Relaxed structures: Immm Sr2PdO3(001) on F-43m InP(110)

5 cells of Sr2PdO3(001) on 3 of InP(110), with [010] along [1-10]; the film is strained by +4.2% and +0.4% in the plane and −0.8% along its normal. The learned potential PET-MAD placed the film on the substrate, for up to three pairs of terminations. DFT then relaxed up to 6 Å on each side of the interface, with the rest of the substrate held and the rest of the film rigid, and the same atoms of each slab alone.

The interface (33 In, 60 O, 33 P, 20 Pd and 40 Sr atoms), relaxed in r2SCAN+rVV10:
186
Lattice="4.162 0 0 0 17.658 0 0 0 60.48" pbc="T T F"
P 2.079 4.235 6.939
P 2.079 10.121 6.939
P 2.079 16.007 6.939
In 4.16 5.468 7.6
In 4.16 11.354 7.6
In 4.16 17.24 7.6
In 2.084 2.93 9.159
In 2.084 8.816 9.159
In 2.084 14.702 9.159
P 0.002 1.466 9.259
P 0.002 7.352 9.259
P 0.002 13.238 9.259
P 2.082 4.383 11.293
P 2.082 10.269 11.293
P 2.082 16.155 11.293
In 0.002 5.865 11.353
In 0.002 11.752 11.353
In 0.002 17.637 11.353
P 0 1.472 13.399
In 2.081 2.943 13.399
P 0 7.357 13.399
In 2.081 8.829 13.399
P 0 13.243 13.399
In 2.081 14.715 13.399
In 0 0 15.48
P 2.081 4.415 15.48
In 0 5.886 15.48
P 2.081 10.3 15.48
In 0 11.772 15.48
P 2.081 16.186 15.48
P 0 1.472 17.561
In 2.081 2.943 17.561
P 0 7.357 17.561
In 2.081 8.829 17.561
P 0 13.243 17.561
In 2.081 14.715 17.561
In 0 0 19.642
P 2.081 4.415 19.642
In 0 5.886 19.642
P 2.081 10.3 19.642
In 0 11.772 19.642
P 2.081 16.186 19.642
P 0 1.472 21.723
In 2.081 2.943 21.723
P 0 7.357 21.723
In 2.081 8.829 21.723
P 0 13.243 21.723
In 2.081 14.715 21.723
In 4.159 11.716 23.728
P 2.078 16.287 23.711
P 2.078 4.405 23.816
P 2.078 10.26 23.804
In 4.159 0.097 23.898
In 4.159 5.894 23.871
P 4.157 13.315 25.706
In 2.076 14.769 25.706
In 2.076 2.938 25.917
In 2.075 8.772 25.883
P 4.156 7.325 26.042
P 4.157 1.442 26.096
In 4.155 11.524 27.418
P 2.075 15.925 27.889
P 2.074 4.308 28.018
P 2.074 10.284 27.972
In 4.156 17.291 28.06
In 4.155 5.745 28.154
O 4.154 6.65 30.229
O 4.158 17.593 30.254
Sr 2.074 1.577 30.535
O 4.154 3.233 30.644
Sr 2.066 8.544 30.569
O 4.152 10.219 30.587
O 4.149 13.741 30.567
Sr 2.074 11.963 30.695
Sr 2.06 15.41 30.735
Sr 2.074 4.87 30.826
Pd 4.153 6.671 32.409
O 2.072 17.277 32.411
Pd 4.153 17.448 32.388
O 2.072 6.788 32.461
O 2.07 10.222 32.512
O 2.073 3.116 32.581
Pd 4.154 3.163 32.619
Pd 4.151 10.214 32.57
O 2.068 13.698 32.57
Pd 4.149 13.725 32.572
Sr 2.072 1.384 34.383
Sr 2.071 4.922 34.405
O 4.152 6.681 34.441
Sr 2.071 8.481 34.367
Sr 2.07 11.97 34.417
Sr 2.071 15.52 34.365
O 4.152 17.31 34.431
O 4.151 10.203 34.617
O 4.15 13.779 34.608
O 4.153 3.165 34.653
O 2.071 1.402 36.818
O 2.071 4.934 36.818
O 2.071 8.465 36.818
O 2.071 11.997 36.818
O 2.071 15.528 36.818
Sr 4.152 3.155 36.988
Sr 4.152 6.686 36.988
Sr 4.152 10.218 36.988
Sr 4.152 13.75 36.988
Sr 4.152 17.281 36.988
Pd 2.069 1.414 38.853
O 4.148 1.367 38.861
Pd 2.069 4.945 38.853
O 4.148 4.899 38.861
O 4.148 8.43 38.861
Pd 2.069 8.477 38.853
Pd 2.069 12.008 38.853
O 4.148 11.962 38.861
Pd 2.069 15.54 38.853
O 4.148 15.493 38.861
Sr 4.15 3.156 40.722
Sr 4.15 6.688 40.722
Sr 4.15 10.22 40.722
Sr 4.15 13.751 40.722
Sr 4.15 17.283 40.722
O 2.071 1.404 40.89
O 2.071 4.936 40.89
O 2.071 8.467 40.89
O 2.071 11.999 40.89
O 2.071 15.53 40.89
O 4.152 3.168 43.16
O 4.152 6.699 43.16
O 4.152 10.231 43.16
O 4.152 13.763 43.16
O 4.152 17.294 43.16
Sr 2.071 1.389 43.33
Sr 2.071 4.921 43.33
Sr 2.071 8.452 43.33
Sr 2.071 11.984 43.33
Sr 2.071 15.515 43.33
O 2.067 3.133 45.203
Pd 4.15 3.179 45.194
O 2.067 6.665 45.203
Pd 4.15 6.711 45.194
O 2.067 10.196 45.203
Pd 4.15 10.243 45.194
O 2.067 13.728 45.203
Pd 4.15 13.774 45.194
O 2.067 17.259 45.203
Pd 4.15 17.306 45.194
Sr 2.069 1.391 47.064
Sr 2.069 4.922 47.064
Sr 2.069 8.454 47.064
Sr 2.069 11.986 47.064
Sr 2.069 15.517 47.064
O 4.152 3.17 47.231
O 4.152 6.701 47.231
O 4.152 10.233 47.231
O 4.152 13.765 47.231
O 4.152 17.296 47.231
O 2.076 1.405 49.491
O 2.076 4.936 49.491
O 2.076 8.468 49.491
O 2.076 12 49.491
O 2.076 15.531 49.491
Sr 4.146 3.155 49.665
Sr 4.146 6.686 49.665
Sr 4.146 10.218 49.665
Sr 4.146 13.75 49.665
Sr 4.146 17.281 49.665
Pd 2.072 1.413 51.528
Pd 2.072 4.944 51.528
Pd 2.072 8.476 51.528
Pd 2.072 12.007 51.528
Pd 2.072 15.539 51.528
O 4.152 1.373 51.584
O 4.152 4.904 51.584
O 4.152 8.436 51.584
O 4.152 11.967 51.584
O 4.152 15.499 51.584
Sr 4.151 3.156 53.39
Sr 4.151 6.688 53.39
Sr 4.151 10.219 53.39
Sr 4.151 13.751 53.39
Sr 4.151 17.283 53.39
O 2.074 1.414 53.547
O 2.074 4.946 53.547
O 2.074 8.478 53.547
O 2.074 12.009 53.547
O 2.074 15.541 53.547

The strained slab of Immm Sr2PdO3(001) alone (60 O, 20 Pd and 40 Sr atoms), relaxed in r2SCAN+rVV10:
120
Lattice="4.162 0 0 0 17.658 0 0 0 38.4" pbc="T T F"
O 4.151 3.176 7.672
O 4.151 6.707 7.672
O 4.151 10.239 7.672
O 4.154 13.771 7.672
O 4.152 17.302 7.672
Sr 2.067 1.392 7.855
Sr 2.071 4.924 7.855
Sr 2.066 8.456 7.855
Sr 2.064 11.987 7.855
Sr 2.08 15.518 7.855
O 2.07 3.148 9.658
Pd 4.151 3.171 9.696
O 2.069 6.679 9.658
Pd 4.15 6.703 9.696
O 2.068 10.211 9.658
Pd 4.15 10.235 9.696
O 2.072 13.744 9.658
Pd 4.154 13.766 9.696
O 2.071 17.275 9.658
Pd 4.152 17.298 9.696
Sr 2.071 1.392 11.568
Sr 2.068 4.924 11.568
Sr 2.069 8.455 11.568
Sr 2.071 11.987 11.568
Sr 2.07 15.518 11.568
O 4.151 3.168 11.743
O 4.151 6.7 11.744
O 4.15 10.231 11.744
O 4.153 13.763 11.744
O 4.152 17.295 11.743
O 2.07 1.403 13.993
O 2.07 4.935 13.993
O 2.07 8.467 13.993
O 2.07 11.998 13.993
O 2.07 15.53 13.993
Sr 4.152 3.156 14.163
Sr 4.152 6.688 14.163
Sr 4.152 10.219 14.163
Sr 4.152 13.751 14.163
Sr 4.152 17.283 14.163
Pd 2.068 1.415 16.027
O 4.147 1.369 16.036
Pd 2.068 4.947 16.027
O 4.147 4.9 16.036
O 4.147 8.432 16.036
Pd 2.068 8.478 16.027
Pd 2.068 12.01 16.027
O 4.147 11.963 16.036
Pd 2.068 15.541 16.027
O 4.147 15.495 16.036
Sr 4.149 3.158 17.897
Sr 4.149 6.689 17.897
Sr 4.149 10.221 17.897
Sr 4.149 13.753 17.897
Sr 4.149 17.284 17.897
O 2.07 1.405 18.064
O 2.07 4.937 18.064
O 2.07 8.469 18.064
O 2.07 12 18.064
O 2.07 15.532 18.064
O 4.151 3.169 20.334
O 4.151 6.701 20.334
O 4.151 10.232 20.334
O 4.151 13.764 20.334
O 4.151 17.296 20.334
Sr 2.071 1.39 20.504
Sr 2.071 4.922 20.504
Sr 2.071 8.454 20.504
Sr 2.071 11.985 20.504
Sr 2.071 15.517 20.504
O 2.066 3.134 22.377
Pd 4.149 3.181 22.369
O 2.066 6.666 22.377
Pd 4.149 6.712 22.369
O 2.066 10.197 22.377
Pd 4.149 10.244 22.369
O 2.066 13.729 22.377
Pd 4.149 13.776 22.369
O 2.066 17.261 22.377
Pd 4.149 17.307 22.369
Sr 2.068 1.392 24.238
Sr 2.068 4.924 24.238
Sr 2.068 8.455 24.238
Sr 2.068 11.987 24.238
Sr 2.068 15.519 24.238
O 4.151 3.171 24.405
O 4.151 6.703 24.405
O 4.151 10.234 24.405
O 4.151 13.766 24.405
O 4.151 17.298 24.405
O 2.075 1.406 26.666
O 2.075 4.938 26.666
O 2.075 8.469 26.666
O 2.075 12.001 26.666
O 2.075 15.533 26.666
Sr 4.145 3.156 26.84
Sr 4.145 6.688 26.84
Sr 4.145 10.219 26.84
Sr 4.145 13.751 26.84
Sr 4.145 17.283 26.84
Pd 2.071 1.414 28.703
Pd 2.071 4.946 28.703
Pd 2.071 8.477 28.703
Pd 2.071 12.009 28.703
Pd 2.071 15.54 28.703
O 4.151 1.374 28.759
O 4.151 4.906 28.759
O 4.151 8.437 28.759
O 4.151 11.969 28.759
O 4.151 15.5 28.759
Sr 4.15 3.158 30.564
Sr 4.15 6.689 30.564
Sr 4.15 10.221 30.564
Sr 4.15 13.752 30.564
Sr 4.15 17.284 30.564
O 2.073 1.416 30.721
O 2.073 4.947 30.721
O 2.073 8.479 30.721
O 2.073 12.011 30.721
O 2.073 15.542 30.721
